Relaxed structures: LaSeO3F

Films of LaSeO3F with (010) faces were cut to different thicknesses. Each has the bulk's composition, and bare surfaces. Indices refer to the conventional cell of the ordered crystal (P21/m). The in-plane lattice was held at the bulk's, and all atoms relaxed.

The (010) surface of LaSeO3F (P21/m), 3.7 Å film, relaxed in HSE06:
6
Lattice="6.8279 0.1564 0 -0.6339 4.6507 0 0 0 15.5402" pbc="T T F"
O 1.128 0.244 6.516
Se 2.138 0.84 7.77
F 5.517 2.296 7.77
O 2.913 4.55 7.77
La 5.379 4.623 7.77
O 1.128 0.244 9.024

The (010) surface of LaSeO3F (P21/m), 3.7 Å film, relaxed in PBEsol:
6
Lattice="6.7662 -0.0001 0 -0.7339 4.5972 0 0 0 15.5402" pbc="T T F"
O 1.103 0.246 6.494
Se 2.149 0.791 7.77
F 5.398 2.126 7.77
O 2.787 4.357 7.77
La 5.218 4.435 7.77
O 1.103 0.246 9.046

The (010) surface of LaSeO3F (P21/m), 3.7 Å film, relaxed in r2SCAN:
6
Lattice="6.8002 0.0519 0 -0.7022 4.6401 0 0 0 15.5402" pbc="T T F"
O 1.122 0.247 6.503
Se 2.146 0.819 7.77
F 5.452 2.185 7.77
O 2.824 4.458 7.77
La 5.275 4.511 7.77
O 1.122 0.247 9.037

The (010) surface of LaSeO3F (P21/m), 7.4 Å film, relaxed in HSE06:
12
Lattice="6.8279 0.1564 0 -0.6339 4.6507 0 0 0 19.2271" pbc="T T F"
O 0.097 4.246 6.609
Se 1.893 0.554 7.353
O 2.599 4.219 7.602
F 5.119 1.988 7.798
La 4.964 4.327 8.006
O 1.118 0.546 8.905
O 5.076 4.261 10.322
La 1.23 0.48 11.221
F 1.075 2.819 11.429
O 3.595 0.588 11.625
Se 4.301 4.254 11.874
O 6.097 0.561 12.619

The (010) surface of LaSeO3F (P21/m), 7.4 Å film, relaxed in PBEsol:
12
Lattice="6.7662 -0.0001 0 -0.7339 4.5972 0 0 0 19.2271" pbc="T T F"
O -0.01 4.243 6.548
Se 1.931 0.525 7.355
O 2.493 4.046 7.59
F 5.029 1.851 7.803
La 4.847 4.171 8
O 1.108 0.496 8.916
O 4.925 4.101 10.311
La 1.185 0.426 11.227
F 1.004 2.747 11.424
O 3.539 0.552 11.637
Se 4.102 4.072 11.872
O 6.043 0.354 12.679

The (010) surface of LaSeO3F (P21/m), 7.4 Å film, relaxed in r2SCAN:
12
Lattice="6.8002 0.0519 0 -0.7022 4.6401 0 0 0 19.2271" pbc="T T F"
O 0.008 4.186 6.587
Se 1.893 0.494 7.33
O 2.488 4.094 7.642
F 5.018 1.861 7.812
La 4.864 4.203 8.023
O 1.083 0.56 8.88
O 5.015 4.132 10.347
La 1.234 0.489 11.204
F 1.08 2.831 11.415
O 3.61 0.598 11.586
Se 4.205 4.198 11.897
O 6.09 0.506 12.64

The (010) surface of LaSeO3F (P21/m), 11.1 Å film, relaxed in HSE06:
18
Lattice="6.8279 0.1564 0 -0.6339 4.6507 0 0 0 22.9141" pbc="T T F"
O 1.03 0.096 6.552
Se 2.125 0.85 7.587
O 2.845 4.502 7.635
F 5.431 2.258 7.658
La 5.233 4.584 7.841
O 1.255 0.459 9.033
O 5.076 4.441 10.207
La 1.078 0.319 11.457
O 3.468 0.395 11.457
F 0.788 2.637 11.457
Se 4.041 3.91 11.457
O 5.076 4.441 12.707
O 1.255 0.459 13.881
La 5.233 4.584 15.073
Se 2.125 0.85 15.328
F 5.431 2.258 15.256
O 2.845 4.502 15.28
O 1.03 0.096 16.362

The (010) surface of LaSeO3F (P21/m), 11.1 Å film, relaxed in PBEsol:
18
Lattice="6.7662 -0.0001 0 -0.7339 4.5972 0 0 0 22.9141" pbc="T T F"
O 1.025 0.108 6.531
Se 2.157 0.792 7.602
F 5.315 2.079 7.642
O 2.72 4.289 7.662
La 5.096 4.388 7.848
O 1.228 0.433 9.055
O 4.91 4.236 10.196
La 1.031 0.306 11.457
O 3.429 0.43 11.457
F 0.782 2.616 11.457
Se 3.813 3.779 11.457
O 4.91 4.236 12.718
O 1.228 0.433 13.859
La 5.096 4.388 15.066
Se 2.157 0.792 15.312
F 5.315 2.079 15.272
O 2.72 4.289 15.252
O 1.025 0.108 16.383

The (010) surface of LaSeO3F (P21/m), 11.1 Å film, relaxed in r2SCAN:
18
Lattice="6.8002 0.0519 0 -0.7022 4.6401 0 0 0 22.9141" pbc="T T F"
O 1.044 0.103 6.529
Se 2.149 0.827 7.587
F 5.368 2.141 7.632
O 2.756 4.398 7.664
La 5.149 4.467 7.831
O 1.239 0.469 9.035
O 4.972 4.309 10.2
La 1.052 0.325 11.457
O 3.459 0.395 11.457
F 0.765 2.645 11.457
Se 3.901 3.825 11.457
O 4.972 4.309 12.715
O 1.239 0.469 13.879
La 5.149 4.467 15.083
O 2.756 4.398 15.25
Se 2.149 0.827 15.327
F 5.368 2.141 15.282
O 1.044 0.103 16.385

The (010) surface of LaSeO3F (P21/m), 14.7 Å film, relaxed in HSE06:
24
Lattice="6.8279 0.1564 0 -0.6339 4.6507 0 0 0 26.6011" pbc="T T F"
O -0.078 4.014 6.616
Se 1.694 0.269 7.467
O 2.413 3.933 7.647
F 4.964 1.689 7.793
La 4.788 4.023 7.982
O 0.884 0.126 8.989
O 4.845 3.882 10.346
La 0.883 0.037 11.373
O 3.283 0.181 11.446
F 0.698 2.375 11.498
Se 3.866 3.739 11.747
O 4.944 4.584 12.757
O 1.25 0.223 13.844
Se 2.328 1.068 14.854
F 5.496 2.432 15.104
O 2.911 4.626 15.156
La 5.311 4.77 15.229
O 1.349 0.925 16.255
O 5.31 4.681 17.613
La 1.406 0.784 18.619
F 1.23 3.118 18.808
O 3.781 0.874 18.954
Se 4.5 4.538 19.135
O 6.273 0.793 19.985

The (010) surface of LaSeO3F (P21/m), 14.7 Å film, relaxed in PBEsol:
24
Lattice="6.7662 -0.0001 0 -0.7339 4.5972 0 0 0 26.6011" pbc="T T F"
O -0.211 4.023 6.581
Se 1.706 0.264 7.473
O 2.277 3.783 7.659
F 4.842 1.571 7.799
La 4.639 3.886 7.995
O 0.85 0.135 9.004
O 4.669 3.729 10.348
La 0.841 0.053 11.374
O 3.241 0.236 11.451
F 0.672 2.378 11.483
Se 3.65 3.637 11.754
O 4.791 4.413 12.788
O 1.241 0.184 13.813
Se 2.383 0.96 14.847
F 5.361 2.22 15.118
O 2.791 4.362 15.15
La 5.191 4.545 15.227
O 1.363 0.868 16.253
O 5.183 4.462 17.597
La 1.393 0.711 18.606
F 1.19 3.026 18.803
O 3.755 0.815 18.942
Se 4.327 4.333 19.128
O 6.243 0.574 20.02

The (010) surface of LaSeO3F (P21/m), 14.7 Å film, relaxed in r2SCAN:
24
Lattice="6.8002 0.0519 0 -0.7022 4.6401 0 0 0 26.6011" pbc="T T F"
O -0.156 4.013 6.591
Se 1.699 0.257 7.46
O 2.308 3.849 7.68
F 4.887 1.593 7.778
La 4.69 3.926 7.987
O 0.851 0.154 8.983
O 4.749 3.745 10.358
La 0.865 0.044 11.37
O 3.278 0.182 11.414
F 0.689 2.385 11.51
Se 3.735 3.667 11.755
O 4.837 4.495 12.773
O 1.261 0.197 13.828
Se 2.363 1.025 14.846
F 5.409 2.307 15.091
O 2.82 4.51 15.187
La 5.233 4.648 15.231
O 1.349 0.947 16.243
O 5.247 4.538 17.618
La 1.408 0.766 18.614
F 1.211 3.099 18.823
O 3.79 0.843 18.921
Se 4.399 4.435 19.142
O 6.254 0.679 20.01
